Relaxed structures: Zn0.8125Mg0.1875S0.5625Te0.4375/ZnS0.1875Se0.8125 on GaAs(001)

Each layer is strained to the substrate's lattice, and an alloy is one quasirandom cell.

Bulk Zn0.8125Mg0.1875S0.5625Te0.4375, strained in its (001) plane (3 Mg, 9 S, 7 Te and 13 Zn atoms), relaxed in r2SCAN+rVV10:
32
Lattice="7.9917 0 0 0 7.9917 0 0 0 11.6587" pbc="T T T"
Zn 7.885 3.99 0.592
Mg 4.22 4.219 0.7
Zn 7.968 7.959 0.741
Zn 3.979 7.863 0.889
S 6.122 4.003 2.141
S 1.942 7.883 2.112
S 6.025 7.948 2.081
Te 1.953 4.061 2.187
Zn 6.031 1.963 3.286
Zn 1.969 1.783 3.443
Mg 6.051 5.999 3.589
Zn 1.951 6.175 3.757
Te 4.049 1.914 4.952
Te 7.947 1.946 5.048
S 3.991 6.168 4.975
S 0.01 6.054 5.087
Zn 0.017 4.163 6.442
Mg 3.947 4.22 6.373
Zn 7.843 7.833 6.592
Zn 4.158 7.895 6.606
Te 6.025 4.032 8.108
Te 1.979 7.919 8.061
S 6.024 7.897 8.054
Te 1.939 4.032 8.172
Zn 6.135 1.791 9.448
Zn 6.019 6.145 9.63
Zn 1.794 1.937 9.658
Zn 1.969 6.022 9.824
Te 4.023 1.913 10.972
S 7.91 1.922 11.028
S 7.931 6.037 11.033
S 4.045 6.145 10.956

A superlattice of the two layers (5 Mg, 19 S, 19 Se, 10 Te and 43 Zn atoms), relaxed in r2SCAN:
96
Lattice="7.9917 0 0 0 7.9917 0 0 0 34.0633" pbc="T T T"
Zn 7.919 3.95 0.664
Mg 4.165 4.003 0.679
Zn 7.979 0.039 0.762
Zn 3.975 7.972 0.84
S 6.007 0.011 2.061
S 6.086 3.994 2.127
S 1.961 7.932 2.119
Te 1.968 4.051 2.251
Zn 6.03 1.98 3.322
Zn 1.97 1.786 3.508
Mg 6.024 6.028 3.558
Zn 1.968 6.201 3.752
Te 4.056 1.92 4.999
S 3.998 6.168 4.991
Te 7.939 1.959 5.081
S 7.99 6.07 5.059
Zn 0.018 4.196 6.449
Mg 3.953 4.228 6.406
Zn 7.842 7.83 6.596
Zn 4.164 7.889 6.63
Te 6.034 4.038 8.128
Te 1.975 7.918 8.077
S 6.029 7.895 8.07
Te 1.935 4.037 8.189
Zn 6.137 1.789 9.466
Zn 1.787 1.939 9.68
Zn 6.017 6.149 9.65
Zn 1.967 6.023 9.849
Te 4.025 1.901 10.987
S 4.049 6.131 10.98
S 7.902 1.917 11.059
S 7.921 6.048 11.057
Zn 7.849 3.996 12.268
Mg 4.242 4.199 12.378
Zn 7.964 7.954 12.453
Zn 3.981 7.852 12.57
Te 1.951 4.055 13.799
S 1.958 7.858 13.813
S 6.009 7.937 13.8
S 6.114 4.021 13.858
Zn 6.019 1.963 14.988
Zn 1.987 1.806 15.07
Mg 6.029 6.01 15.353
Zn 1.969 6.093 15.432
Te 4.018 1.956 16.641
Te 7.983 1.95 16.682
S 3.948 6.024 16.737
S 0.049 6.038 16.779
Zn 0.025 4.127 18.109
Zn 3.979 4.115 18.104
Zn 0.064 7.86 18.227
Zn 3.945 7.862 18.194
Se 1.999 4.013 19.541
Se 6.002 4.022 19.526
S 2.006 7.959 19.549
Se 6 7.949 19.558
Zn 1.955 1.93 20.877
Zn 6.069 1.985 20.931
Zn 2.004 6.049 20.904
Zn 6.001 5.986 20.98
S 0.032 1.976 22.264
Se 3.99 1.979 22.264
Se 0.03 6.009 22.335
Se 3.979 6.01 22.335
Zn 0.02 3.913 23.616
Zn 3.936 0.023 23.733
Zn 0.065 0.078 23.677
Zn 3.988 3.972 23.673
Se 6.009 0.022 25.05
S 1.988 0.024 25.051
Se 1.989 3.986 25.057
Se 6.011 3.986 25.053
Zn 2.001 1.945 26.405
Zn 1.993 6.064 26.381
Zn 5.992 1.996 26.479
Zn 6.002 6.012 26.454
Se 0.027 1.999 27.84
Se 0.027 6.018 27.839
Se 3.972 6.018 27.847
Se 3.97 1.99 27.851
Zn 0.019 4.008 29.233
Zn 3.975 3.996 29.247
Zn 0.077 0.017 29.258
Zn 3.916 0.018 29.295
S 1.973 0.021 30.638
Se 6.013 0.027 30.582
Se 6.001 3.978 30.643
Se 1.985 3.984 30.677
Zn 1.912 1.924 32.044
Zn 6.006 6.034 31.971
Zn 1.973 6.075 31.968
Zn 6.06 1.958 32.066
Se 3.994 6.088 33.346
Se 3.981 1.899 33.378
S 7.985 1.967 33.434
Se 7.977 6.024 33.4
